Relaxed point defects in Al2BeSiN4 (Pmn21)

Each is one defect in a periodic cell, named by the atoms that it adds and removes. Nearby atoms may have rearranged, and its site needn't be the most stable one. Unless it was free, the lattice is the bulk crystal's, which may come from another functional.

One interstitial N atom (Al32Be16N65Si16, charge +2, atomic moments summing to 0.7 μB), loosely relaxed in r2SCAN:
129
Lattice="-5.999 0 9.6468 5.999 0 9.6468 -5.999 10.3764 0" pbc="T T T"
N -2.984 4.372 1.75
N -6.026 9.637 1.764
N -1.464 1.689 1.872
N -4.546 6.892 2.004
Al -4.508 8.797 2.331
Si -0.007 0.875 2.405
Al -1.479 3.486 2.399
Be -2.877 5.962 2.372
N 0.004 0.822 4.149
N -6.012 5.997 4.15
Al -4.432 6.91 4.118
N -2.997 0.776 4.197
N -2.911 5.926 4.176
N -4.452 8.739 4.239
N -4.445 3.525 4.302
N -1.514 3.505 4.288
N -7.537 8.707 4.292
Al -1.498 1.696 4.798
Al 1.508 1.702 4.801
Si -2.966 4.312 4.821
Be 0.033 4.361 4.84
Al -1.445 6.889 4.826
Si -2.989 9.536 4.811
Be -6.018 9.573 4.809
N -3.862 6.759 6.417
N -2.95 4.339 6.574
N -6.001 4.43 6.618
N 0.037 4.413 6.63
N -9.014 9.581 6.577
N -2.987 9.56 6.563
N -6.051 9.663 6.587
N -4.544 1.696 6.701
N -1.473 1.691 6.691
N 1.462 1.672 6.7
N -1.342 6.849 6.722
N -7.555 6.878 6.701
N -4.941 7.095 6.817
Be -3.01 0.842 7.245
Si -0.027 0.898 7.231
Be 3.03 0.85 7.244
Al -4.486 3.497 7.231
Al -1.449 3.464 7.229
Al 1.524 3.475 7.226
Al -7.523 8.71 7.221
Al -1.478 8.674 7.222
Be -2.633 5.848 7.288
Si -6.281 5.94 7.327
Si 0.091 6.023 7.267
Al -4.541 8.977 7.297
N -5.994 0.823 8.98
N -2.994 0.786 9.015
N 0.004 0.825 8.979
N 3.003 0.77 9.016
N -6.017 6.015 9.008
N -2.979 5.958 8.977
N 0.038 6.008 9.021
N -7.526 3.515 9.106
N -4.455 3.525 9.116
N -1.526 3.515 9.114
N 1.557 3.51 9.118
N -8.991 5.971 9.057
N -10.444 8.7 9.148
N -7.528 8.713 9.11
N -4.449 8.701 9.118
N -1.535 8.704 9.108
Al -4.492 1.705 9.631
Al -1.499 1.704 9.642
Al 1.51 1.701 9.639
Al 4.501 1.7 9.631
Si -2.987 4.333 9.646
Si 3.012 4.336 9.647
Al -4.478 6.888 9.638
Al -1.485 6.901 9.618
Si -8.982 9.552 9.643
Be -5.989 4.332 9.685
Be 0.019 4.354 9.663
Al -7.514 6.924 9.67
Al 1.523 6.899 9.687
Si -2.976 9.538 9.662
Be -6.019 9.571 9.681
Be -0.007 9.574 9.651
N -5.987 4.42 11.436
N -2.989 4.381 11.389
N 0.004 4.408 11.43
N -8.966 9.585 11.386
N -5.991 9.609 11.436
N -3 9.566 11.399
N -4.536 1.685 11.522
N -1.451 1.68 11.53
N 1.465 1.682 11.529
N -7.44 6.871 11.541
N -4.528 6.867 11.512
N -1.476 6.877 11.505
Al -4.488 3.491 12.047
Al -1.496 3.481 12.047
Al 1.507 3.487 12.049
Si -0.075 6.008 12.035
Al -1.5 8.691 12.045
Be -2.981 0.846 12.072
Be 2.999 0.834 12.074
Si 0.009 0.853 12.064
Si -5.973 6.034 12.067
Be -3.008 6.01 12.07
Al -7.482 8.691 12.061
Al -4.498 8.681 12.05
N -2.991 0.776 13.844
N 0.01 0.813 13.81
N -5.964 6.001 13.811
N -2.986 5.959 13.838
N -4.442 3.513 13.939
N -1.523 3.515 13.942
N -4.453 8.699 13.939
N -7.536 8.691 13.951
Al -1.492 1.697 14.446
Al -1.507 6.9 14.442
Al 1.507 1.702 14.457
Si -2.987 4.342 14.471
Be 0.006 4.364 14.471
Al -4.471 6.892 14.461
Si -3.004 9.538 14.474
Be -5.98 9.557 14.491
N -2.984 4.374 16.225
N -1.455 1.662 16.34
N -5.988 9.602 16.264
N -4.492 6.868 16.36
Si 0.01 0.847 16.881
Al -1.506 3.447 16.861
Be -3.049 6.02 16.901
Al -4.497 8.68 16.888

One interstitial N atom (Al32Be16N65Si16, charge -2, atomic moments summing to 0.8 μB), loosely relaxed in r2SCAN:
129
Lattice="-5.999 0 9.6468 5.999 0 9.6468 -5.999 10.3764 0" pbc="T T T"
N -3 4.371 1.774
N -6.021 9.619 1.753
N -1.462 1.685 1.897
N -4.528 6.874 1.887
Si -0.003 0.849 2.415
Al -1.499 3.493 2.431
Al -4.517 8.696 2.378
Be -2.999 6.031 2.467
N -2.999 0.768 4.208
N -0.006 0.836 4.16
N -5.962 6.029 4.194
N -2.999 5.954 4.206
N -4.544 8.776 4.205
N -4.454 3.511 4.317
N -1.545 3.51 4.316
N -7.548 8.693 4.288
Al -1.502 1.699 4.821
Al 1.521 1.683 4.814
Si -2.999 4.361 4.843
Be -5.981 9.554 4.811
Be -0.004 4.382 4.858
Al -4.418 6.992 4.944
Al -1.58 6.992 4.943
Si -2.999 9.477 4.872
N -3 7.983 6.001
N -6.041 4.365 6.633
N -3 4.351 6.592
N 0.042 4.365 6.633
N -8.999 9.542 6.576
N -5.973 9.581 6.604
N -3 9.925 6.598
N -4.544 1.656 6.711
N -1.455 1.656 6.711
N 1.442 1.711 6.711
N -7.522 6.832 6.72
N -4.719 6.735 6.817
N -1.281 6.736 6.817
Al -4.396 8.613 7.134
Al -1.603 8.613 7.134
Be -2.999 0.808 7.243
Si 0.022 0.824 7.23
Al -4.517 3.48 7.225
Al -1.482 3.48 7.224
Al 1.511 3.47 7.246
Al -7.474 8.654 7.211
Be 3 0.978 7.313
Si -6.107 5.963 7.292
Be -2.999 6.008 7.267
Si 0.108 5.964 7.291
N -6.007 0.812 8.982
N -2.999 0.767 9.013
N 0.009 0.813 8.982
N -8.999 5.948 9.044
N -2.999 5.948 9.042
N -6.055 5.957 9.043
N 0.056 5.957 9.042
N 3 0.802 9.067
N -7.547 3.502 9.14
N -4.461 3.504 9.123
N -1.539 3.504 9.122
N 1.547 3.504 9.14
N -10.46 8.69 9.106
N -7.538 8.69 9.106
N -4.443 8.693 9.077
N -1.556 8.692 9.077
Al -4.499 1.69 9.626
Al -1.5 1.69 9.626
Al -4.519 6.878 9.592
Al -1.48 6.878 9.592
Si -8.999 9.523 9.633
Be -5.972 9.547 9.632
Si -2.999 9.525 9.624
Be -0.027 9.547 9.632
Al 1.499 1.699 9.659
Al 4.501 1.699 9.66
Si -3 4.333 9.656
Si 3 4.336 9.677
Be -6.018 4.357 9.704
Be 0.018 4.358 9.704
Al -7.517 6.884 9.662
Al 1.518 6.885 9.662
N -3 4.362 11.404
N -8.999 9.562 11.37
N -5.977 9.62 11.399
N -3 9.557 11.386
N -4.55 1.679 11.514
N -1.448 1.679 11.514
N 1.462 1.685 11.543
N -6.006 4.418 11.471
N 0.007 4.418 11.471
N -7.469 6.874 11.533
N -4.554 6.863 11.517
N -1.445 6.863 11.517
Al -7.481 8.696 12.024
Al -4.503 8.671 12.037
Al -1.497 8.671 12.037
Be -2.999 0.816 12.083
Si 0.003 0.849 12.062
Be 3 0.818 12.077
Al -4.506 3.485 12.057
Al -1.494 3.485 12.057
Al 1.499 3.493 12.078
Be -3 6.012 12.067
Si -6.019 6.051 12.095
Si 0.02 6.051 12.095
N -3 0.771 13.808
N 0.006 0.836 13.807
N -6.036 6.029 13.84
N -3 5.955 13.849
N -4.457 3.51 13.942
N -1.542 3.51 13.942
N -4.45 8.693 13.935
N -7.454 8.776 13.852
Al -1.521 1.682 14.46
Al 1.503 1.7 14.468
Si -3 4.333 14.478
Be 0.003 4.382 14.504
Al -4.51 6.879 14.467
Al -1.489 6.879 14.467
Si -2.999 9.519 14.472
Be -6.017 9.555 14.457
N -3 4.358 16.232
N -6.025 9.581 16.251
N -1.442 1.71 16.358
N -4.476 6.832 16.367
Si -0.021 0.824 16.877
Al -1.511 3.47 16.892
Be -3 6.017 16.9
Al -4.524 8.654 16.858

One interstitial Be atom (Al32Be17N64Si16, charge +2), loosely relaxed in r2SCAN:
129
Lattice="-5.999 0 9.6468 5.999 0 9.6468 -5.999 10.3764 0" pbc="T T T"
N -2.992 4.372 1.761
N -6.012 9.613 1.789
N -1.461 1.675 1.88
N -4.543 6.873 1.915
Si -0.008 0.848 2.428
Al -1.484 3.476 2.382
Be -2.997 6.013 2.414
Al -4.507 8.713 2.371
N -2.999 0.769 4.201
N -0.002 0.817 4.174
N -6.009 6 4.166
N -3.016 5.954 4.233
N -4.455 3.516 4.286
N -1.516 3.497 4.291
N -7.541 8.703 4.3
N -4.463 8.757 4.271
Al -4.517 6.981 4.647
Si -2.957 4.301 4.732
Al -1.502 1.679 4.816
Al 1.503 1.699 4.818
Al -1.498 6.894 4.824
Si -2.989 9.548 4.828
Be -6.014 9.569 4.839
Be 0.025 4.369 4.851
Be -4.459 5.235 6.24
N -3.083 4.391 6.562
N -0.009 4.415 6.627
N -5.887 4.464 6.639
N -4.592 6.806 6.637
N -3.002 9.546 6.575
N -9.008 9.562 6.583
N -6.005 9.595 6.616
N -4.539 1.63 6.697
N -1.47 1.68 6.707
N 1.458 1.671 6.71
N -7.506 6.878 6.714
N -1.453 6.856 6.726
Si 0 0.845 7.245
Al -1.491 3.478 7.231
Al 1.505 3.48 7.231
Al -7.514 8.7 7.24
Al -4.504 8.678 7.212
Al -1.497 8.681 7.24
Be -2.996 0.8 7.26
Be 2.988 0.821 7.261
Si 0.019 6.031 7.261
Si -6.121 6.102 7.327
Al -4.494 3.32 7.356
Be -2.811 6.041 7.366
N -5.995 0.814 8.993
N -3.003 0.772 9.032
N -0.004 0.812 8.99
N 2.999 0.766 9.023
N -9 5.965 9.044
N -6.018 6.027 9.027
N -2.995 5.957 9.047
N 0.002 6.003 9.007
N -7.521 3.521 9.115
N -1.556 3.512 9.111
N 1.546 3.51 9.125
N -10.458 8.699 9.135
N -7.542 8.701 9.127
N -4.456 8.679 9.097
N -1.542 8.695 9.125
N -4.458 3.492 9.177
Al -1.504 1.693 9.643
Al 1.503 1.691 9.635
Al 4.495 1.692 9.635
Al -4.496 1.664 9.69
Si -2.992 4.334 9.687
Si 3.004 4.342 9.653
Be -6.01 4.357 9.701
Be 0.007 4.364 9.665
Al -7.529 6.908 9.685
Al -4.495 6.894 9.671
Al -1.491 6.897 9.664
Al 1.502 6.891 9.654
Si -8.997 9.532 9.659
Be -6.005 9.55 9.668
Si -3.002 9.525 9.651
Be -0.008 9.551 9.671
N -2.997 4.375 11.422
N -0.004 4.416 11.441
N -8.992 9.572 11.404
N -6 9.601 11.439
N -3.01 9.557 11.397
N -1.459 1.679 11.534
N 1.458 1.672 11.53
N -5.994 4.42 11.451
N -4.545 6.864 11.548
N -1.466 6.868 11.546
N -4.541 1.674 11.561
N -7.468 6.865 11.563
Al 1.495 3.479 12.015
Be -2.993 0.83 12.089
Si -0.001 0.843 12.063
Be 2.996 0.82 12.07
Al -4.501 3.488 12.068
Al -1.497 3.481 12.052
Si -6.002 6.036 12.084
Be -3.006 6.015 12.093
Si -0.015 6.034 12.052
Al -7.496 8.686 12.062
Al -4.506 8.68 12.062
Al -1.505 8.687 12.052
N 0 0.811 13.812
N -6.003 6 13.831
N -2.99 0.785 13.86
N -3.003 5.961 13.861
N -4.452 3.516 13.961
N -1.526 3.519 13.957
N -7.544 8.697 13.953
N -4.462 8.698 13.953
Al 1.502 1.681 14.447
Be -0.045 4.344 14.385
Al -1.494 1.695 14.464
Si -2.999 4.347 14.487
Al -4.498 6.89 14.47
Al -1.521 6.899 14.455
Be -5.996 9.547 14.494
Si -3.006 9.528 14.481
N -2.977 4.375 16.238
N -6.003 9.587 16.269
N -1.438 1.683 16.355
N -4.539 6.858 16.366
Si -0.006 0.818 16.897
Al -1.483 3.48 16.872
Be -3.034 6.019 16.917
Al -4.503 8.672 16.887

One interstitial Be atom (Al32Be17N64Si16, charge +1, atomic moments summing to 0.5 μB), relaxed in r2SCAN:
129
Lattice="-5.999 0 9.6468 5.999 0 9.6468 -5.999 10.3764 0" pbc="T T T"
N -2.996 4.372 1.741
N -6.006 9.609 1.799
N -1.461 1.683 1.892
N -4.546 6.87 1.881
Si -0.011 0.847 2.437
Al -1.505 3.492 2.42
Be -2.974 6.022 2.394
Al -4.508 8.684 2.398
N -6.033 6.015 4.127
N -2.931 5.997 4.126
N -3 0.766 4.201
N -0.011 0.819 4.183
N -4.47 3.469 4.239
N -1.574 3.527 4.318
N -7.543 8.702 4.302
N -4.461 8.696 4.295
Al -4.486 6.864 4.708
Al -1.518 1.708 4.817
Al 1.501 1.696 4.819
Si -3.061 4.384 4.77
Be -0.01 4.37 4.847
Al -1.479 6.9 4.805
Si -3 9.526 4.831
Be -6.005 9.551 4.843
Be -4.446 5.237 6.263
N -3.064 4.378 6.616
N -0.011 4.415 6.623
N -3.005 9.546 6.581
N -9.007 9.561 6.581
N -6.004 9.596 6.619
N -4.539 1.632 6.7
N -1.472 1.678 6.712
N 1.456 1.671 6.712
N -5.904 4.455 6.662
N -4.585 6.829 6.709
N -7.501 6.877 6.713
N -1.457 6.857 6.716
Si -0.004 0.846 7.243
Al -1.498 3.481 7.233
Al 1.502 3.484 7.221
Al -7.512 8.697 7.236
Al -4.507 8.674 7.224
Al -1.498 8.679 7.234
Be -2.996 0.803 7.261
Be 2.991 0.82 7.258
Si 0.014 6.031 7.251
Si -6.112 6.097 7.336
Al -4.493 3.329 7.361
Be -2.833 6.048 7.375
N -5.997 0.816 8.997
N -3.004 0.772 9.037
N -0.006 0.812 8.988
N 3.003 0.769 9.024
N -8.998 5.965 9.031
N -6.018 6.018 9.037
N -0.002 6.004 8.994
N -7.524 3.517 9.109
N -1.548 3.508 9.121
N 1.546 3.51 9.113
N -2.991 5.958 9.057
N -10.459 8.702 9.126
N -7.544 8.704 9.123
N -4.457 8.691 9.113
N -1.541 8.699 9.121
N -4.458 3.49 9.187
Al -1.502 1.694 9.648
Al 1.502 1.692 9.625
Al 4.496 1.7 9.645
Si 3.005 4.34 9.643
Al 1.501 6.891 9.64
Al -4.498 1.665 9.698
Si -2.988 4.333 9.69
Be -6.016 4.354 9.707
Be 0.002 4.36 9.66
Al -7.525 6.909 9.673
Al -4.494 6.897 9.667
Al -1.49 6.9 9.658
Si -9.001 9.53 9.663
Si -3 9.529 9.655
Be -6.003 9.552 9.67
Be -0.005 9.551 9.675
N -2.997 4.372 11.426
N -0.006 4.416 11.424
N -8.999 9.562 11.409
N -6 9.601 11.439
N -3.004 9.559 11.401
N -1.461 1.676 11.54
N 1.457 1.664 11.512
N -6.003 4.417 11.46
N -7.446 6.878 11.535
N -4.535 6.865 11.545
N -1.47 6.873 11.528
N -4.543 1.671 11.568
Al 1.494 3.475 12.004
Si -0.014 6.038 12.037
Be -2.997 0.822 12.094
Si 0.002 0.844 12.06
Be 2.995 0.822 12.073
Al -4.505 3.488 12.07
Al -1.49 3.485 12.061
Si -5.996 6.04 12.076
Be -3 6.016 12.09
Al -7.494 8.684 12.06
Al -4.504 8.68 12.059
Al -1.502 8.682 12.055
N -0.002 0.806 13.809
N -5.986 6.004 13.822
N -2.998 0.771 13.864
N -3 5.96 13.859
N -4.457 3.513 13.961
N -1.525 3.517 13.958
N -7.535 8.708 13.952
N -4.46 8.699 13.95
Al 1.5 1.684 14.441
Be 0.032 4.375 14.406
Al -1.512 6.895 14.449
Al -1.496 1.695 14.459
Si -2.994 4.343 14.48
Al -4.491 6.889 14.464
Si -3.003 9.529 14.478
Be -6 9.55 14.489
N -2.978 4.375 16.232
N -6.004 9.59 16.268
N -1.441 1.68 16.354
N -4.541 6.861 16.359
Si -0.007 0.823 16.897
Al -1.477 3.485 16.865
Be -3.027 6.016 16.909
Al -4.505 8.673 16.881

One interstitial Al atom (Al33Be16N64Si16, charge +3), loosely relaxed in r2SCAN:
129
Lattice="-5.999 0 9.6468 5.999 0 9.6468 -5.999 10.3764 0" pbc="T T T"
N -1.48 1.7 1.846
N -2.997 4.368 1.751
N -4.529 6.833 1.892
N -5.999 9.619 1.997
Si 0.002 0.982 2.347
Al -4.456 8.622 2.336
Al -1.496 3.497 2.403
Be -2.944 5.971 2.411
Be -6.001 9.681 3.821
N 0.001 0.896 4.094
N -2.978 0.753 4.231
N -2.918 5.903 4.176
N -5.999 6.01 4.15
N -4.447 3.507 4.317
N -1.525 3.482 4.303
N -7.449 8.668 4.296
N -4.544 8.667 4.295
Al -4.391 6.743 4.695
Al -1.493 1.689 4.838
Al 1.496 1.689 4.838
Si -2.966 4.298 4.836
Al -1.477 6.873 4.838
Be 0.001 4.341 4.854
Si -3.003 9.53 4.868
Al -5.997 8.294 5.589
N -2.984 4.383 6.585
N 0.002 4.403 6.63
N -5.998 4.457 6.604
N -7.345 7.029 6.573
N -4.669 7.037 6.566
N -9.003 9.56 6.611
N -2.994 9.559 6.612
N -4.538 1.687 6.729
N -1.45 1.652 6.726
N 1.452 1.651 6.726
N -1.45 6.86 6.736
N -5.999 9.554 6.862
Al -4.504 3.507 7.223
Al -1.486 3.465 7.246
Al 1.49 3.466 7.246
Si -6.001 6.061 7.226
Be -3 0.839 7.277
Be 3.002 0.839 7.277
Si 0 0.855 7.303
Be -2.844 5.95 7.288
Si 0.004 6.012 7.265
Al -1.48 8.679 7.256
Al -7.593 8.729 7.427
Al -4.406 8.729 7.426
N -5.998 0.806 9.013
N -2.992 0.766 9.045
N 0.002 0.821 9.045
N 2.994 0.765 9.046
N -8.99 5.963 9.012
N -5.997 6.041 8.958
N -3.004 5.961 9.011
N 0.002 5.989 9.009
N -7.529 3.53 9.106
N -4.466 3.53 9.107
N -1.544 3.504 9.132
N 1.547 3.505 9.132
N -10.474 8.705 9.177
N -7.572 8.685 9.239
N -4.425 8.685 9.238
N -1.522 8.704 9.177
Al -4.486 1.721 9.607
Al 4.488 1.721 9.607
Al -1.502 6.867 9.639
Al 1.505 6.868 9.639
Be 0.001 9.553 9.625
Al -1.503 1.7 9.679
Al 1.505 1.701 9.679
Si -3.002 4.33 9.653
Be 0.002 4.34 9.677
Si 3.005 4.332 9.652
Be -5.998 4.361 9.655
Al -7.5 6.866 9.683
Al -4.494 6.866 9.681
Si -2.979 9.55 9.715
Si -9.017 9.551 9.716
Be -5.998 9.565 9.738
N -5.998 4.42 11.438
N -3 4.367 11.398
N -4.516 1.7 11.492
N 0.001 4.392 11.453
N -1.469 6.832 11.538
N -9.001 9.571 11.453
N -5.997 9.599 11.486
N -2.996 9.572 11.452
N -1.464 1.666 11.568
N 1.467 1.665 11.568
N -7.454 6.852 11.555
N -4.541 6.852 11.554
Si 0.001 6.005 12.035
Al -1.542 8.62 11.981
Be -2.995 0.832 12.103
Si 0.001 0.843 12.1
Be 2.998 0.832 12.102
Al -4.501 3.496 12.051
Al -1.503 3.476 12.064
Al 1.505 3.476 12.064
Si -5.997 6.023 12.09
Be -3.052 5.97 12.057
Al -7.49 8.669 12.072
Al -4.505 8.668 12.071
N 0.002 0.801 13.848
N -3.079 5.901 13.822
N -5.998 5.987 13.835
N -3.018 0.753 13.878
N -4.472 3.481 13.951
N -1.548 3.506 13.963
N -7.579 8.675 13.969
N -4.416 8.676 13.968
Al -1.608 6.741 14.343
Al -1.506 1.687 14.479
Al 1.508 1.687 14.479
Si -3.03 4.297 14.482
Be 0.001 4.332 14.499
Al -4.52 6.873 14.484
Si -2.993 9.531 14.515
Be -5.998 9.559 14.519
N -3.012 4.384 16.23
N -5.999 9.605 16.285
N -1.458 1.686 16.376
N -4.544 6.862 16.381
Si 0.002 0.856 16.902
Al -1.493 3.506 16.869
Be -3.134 5.962 16.928
Al -4.518 8.679 16.903

One interstitial Al atom (Al33Be16N64Si16, charge +2, atomic moments summing to 0.5 μB), loosely relaxed in r2SCAN:
129
Lattice="-5.999 0 9.6468 5.999 0 9.6468 -5.999 10.3764 0" pbc="T T T"
N -1.491 1.72 1.832
N -3.011 4.374 1.762
N -4.545 6.83 1.87
N -5.997 9.641 1.954
Si 0.002 1.026 2.3
Al -4.444 8.613 2.303
Al -1.508 3.517 2.409
Be -2.993 5.989 2.444
Be -5.999 9.754 3.65
N 0.002 0.934 4.057
N -2.983 0.774 4.226
N -3.005 5.947 4.216
N -7.485 8.743 4.233
N -4.51 8.743 4.233
N -4.45 3.486 4.315
N -1.539 3.511 4.303
Al -1.5 1.714 4.828
Al 1.503 1.714 4.828
Si -2.995 4.324 4.842
Al -4.536 6.763 4.819
Al -1.512 6.876 4.84
Si -2.996 9.545 4.85
Be 0.001 4.359 4.86
Al -5.998 8.605 5.402
N -5.998 4.427 6.621
N -2.991 4.365 6.587
N 0.001 4.4 6.629
N -8.981 9.538 6.6
N -3.016 9.537 6.601
N -1.441 1.646 6.717
N 1.444 1.645 6.717
N -4.534 1.671 6.735
N -7.471 6.873 6.746
N -4.523 6.872 6.746
N -1.459 6.858 6.735
N -5.998 9.53 6.897
Al -4.5 3.497 7.231
Al -1.495 3.472 7.24
Al 1.497 3.472 7.239
Al -1.486 8.667 7.243
Be -2.986 0.821 7.268
Si 0.001 0.848 7.31
Be 2.989 0.82 7.268
Si -5.998 6.028 7.285
Be -2.976 5.993 7.279
Si 0.001 6.018 7.251
Al -7.588 8.64 7.42
Al -4.409 8.638 7.42
N -5.998 0.809 9.011
N -2.986 0.761 9.036
N 0.002 0.82 9.047
N 2.989 0.76 9.036
N -8.996 5.953 9.041
N -5.998 6.011 9.024
N -3 5.952 9.04
N 0.002 5.981 8.995
N -7.537 3.526 9.117
N -4.46 3.527 9.117
N -1.545 3.494 9.125
N 1.548 3.494 9.125
N -10.472 8.705 9.167
N -7.564 8.675 9.242
N -4.431 8.675 9.242
N -1.525 8.704 9.167
Al -4.476 1.722 9.593
Al 4.479 1.721 9.593
Al -1.498 6.858 9.623
Al 1.501 6.859 9.623
Be 0.001 9.555 9.61
Al -1.501 1.699 9.677
Al 1.505 1.699 9.677
Si -2.993 4.333 9.66
Be 0.001 4.329 9.661
Si 2.995 4.333 9.66
Be -5.998 4.359 9.678
Al -7.508 6.851 9.704
Al -4.488 6.851 9.704
Si -9.007 9.543 9.701
Si -2.989 9.543 9.702
Be -5.998 9.555 9.733
N -2.986 4.373 11.409
N 0.001 4.369 11.412
N -8.993 9.579 11.438
N -3.003 9.579 11.438
N -4.505 1.721 11.478
N -5.998 4.423 11.458
N -1.452 6.831 11.517
N -5.998 9.597 11.483
N -1.462 1.663 11.564
N 1.466 1.662 11.564
N -7.462 6.852 11.581
N -4.534 6.851 11.581
Al -1.552 8.613 11.95
Si 0.001 5.975 12.031
Be -2.987 0.837 12.096
Si 0.002 0.84 12.095
Be 2.991 0.837 12.096
Al -4.489 3.517 12.056
Al -1.496 3.474 12.067
Al 1.498 3.474 12.067
Si -5.998 6.031 12.11
Be -3.004 5.989 12.091
Al -7.49 8.67 12.073
Al -4.506 8.669 12.073
N 0.002 0.801 13.844
N 0.001 5.865 13.753
N -3.012 0.774 13.873
N -2.991 5.947 13.863
N -5.998 6.002 13.853
N -4.459 3.511 13.95
N -1.547 3.486 13.962
N -7.571 8.689 13.966
N -4.425 8.69 13.966
Al -1.503 1.687 14.485
Al 1.506 1.688 14.485
Si -3.002 4.323 14.489
Be 0.001 4.296 14.486
Al -1.46 6.763 14.466
Al -4.485 6.877 14.486
Si -3 9.545 14.496
Be -5.998 9.555 14.514
N -3.005 4.365 16.233
N -5.998 9.599 16.285
N -1.463 1.671 16.382
N -4.537 6.858 16.381
Si 0.001 0.847 16.899
Al -1.496 3.497 16.877
Be -3.021 5.993 16.926
Al -4.511 8.666 16.89

One interstitial Si atom (Al32Be16N64Si17, charge +4), loosely relaxed in r2SCAN:
129
Lattice="-5.999 0 9.6468 5.999 0 9.6468 -5.999 10.3764 0" pbc="T T T"
N -3.014 4.38 1.741
N -6.009 9.616 1.778
N -1.481 1.682 1.857
N -4.558 6.881 1.928
Si -0.02 0.886 2.38
Al -1.509 3.489 2.371
Be -2.987 5.994 2.402
Al -4.524 8.689 2.393
N -0.024 0.844 4.129
N -3.015 0.788 4.199
N -2.973 5.929 4.187
N -6.044 6.005 4.154
N -4.47 3.528 4.284
N -1.531 3.512 4.268
N -7.582 8.721 4.267
N -4.43 8.677 4.407
Al -4.49 6.752 4.683
Si -2.878 9.563 4.727
Be -6.318 9.719 4.739
Al -1.53 1.729 4.791
Al 1.493 1.721 4.784
Si -2.987 4.302 4.785
Be -0.001 4.358 4.837
Al -1.504 6.869 4.786
Si -4.675 8.77 6.202
N -2.975 4.313 6.545
N -3.092 9.439 6.541
N -6.059 9.642 6.508
N -0.01 4.423 6.62
N -5.989 4.477 6.603
N -4.626 7.072 6.634
N -8.994 9.581 6.576
N -4.545 1.707 6.7
N -1.452 1.659 6.687
N 1.464 1.665 6.683
N -7.49 6.9 6.698
N -1.514 6.872 6.715
Al -1.371 8.743 7.119
Si 0.005 0.883 7.239
Al -1.467 3.431 7.217
Al -4.52 3.504 7.21
Al 1.503 3.496 7.215
Be -2.663 5.705 7.236
Si -6.07 6.076 7.248
Be -3.008 0.836 7.251
Be 2.961 0.888 7.281
Si 0.032 6.029 7.255
Al -7.531 8.681 7.255
Al -3.345 7.72 7.986
N -1.805 8.573 8.94
N -6.002 0.813 8.984
N -3.008 0.781 9.03
N -0.007 0.801 8.965
N 2.968 0.766 9.011
N -9.026 5.968 9.025
N -6.038 6.008 8.979
N -3.054 6.019 8.951
N -0.011 6.02 8.995
N -7.554 3.513 9.103
N -4.483 3.538 9.098
N -1.563 3.534 9.098
N 1.521 3.515 9.105
N -10.463 8.717 9.136
N -7.552 8.704 9.13
N -4.478 8.607 9.173
Al -4.495 1.731 9.627
Al -1.509 1.705 9.633
Al 1.479 1.715 9.638
Al 4.475 1.703 9.62
Si -3.029 4.326 9.637
Si 2.982 4.341 9.641
Al -7.543 6.886 9.647
Be -6.015 9.531 9.643
Be -6.04 4.35 9.655
Be 0 4.359 9.661
Al -1.48 6.866 9.687
Al 1.499 6.895 9.661
Si -8.993 9.549 9.67
Si -3.082 9.564 9.686
Be 0.197 9.661 9.709
Al -4.648 6.827 9.82
N -6.012 4.427 11.429
N -3.014 4.409 11.37
N -0.017 4.43 11.423
N -9.009 9.561 11.435
N -5.996 9.616 11.42
N -3.012 9.58 11.401
N -4.545 1.692 11.52
N -1.472 1.688 11.519
N 1.448 1.686 11.52
N -7.466 6.862 11.54
N -1.481 6.886 11.53
N -4.562 6.858 11.625
Be -2.997 0.854 12.048
Si -0.009 0.862 12.05
Al -4.514 3.508 12.041
Al -1.512 3.501 12.035
Al 1.48 3.496 12.031
Al -7.473 8.676 12.012
Al -1.523 8.696 12.031
Be 2.983 0.851 12.072
Si -6.032 6.015 12.11
Be -3.022 6.016 12.109
Si -0.031 6.032 12.056
Al -4.514 8.697 12.068
N -2.993 0.785 13.846
N -0.008 0.825 13.8
N -6.013 5.988 13.845
N -4.462 3.522 13.934
N -1.548 3.53 13.935
N -3.014 5.971 13.853
N -7.488 8.689 13.934
N -4.474 8.714 13.948
Al -1.491 1.733 14.45
Al 1.489 1.718 14.446
Si -3.007 4.353 14.474
Be -0.025 4.366 14.474
Al -4.509 6.896 14.452
Al -1.538 6.902 14.454
Be -5.938 9.586 14.451
Si -3.041 9.555 14.476
N -3.005 4.39 16.22
N -5.946 9.652 16.228
N -1.477 1.668 16.353
N -4.566 6.893 16.353
Si 0.013 0.887 16.88
Al -1.501 3.511 16.861
Be -3.026 6.017 16.902
Al -4.475 8.693 16.88
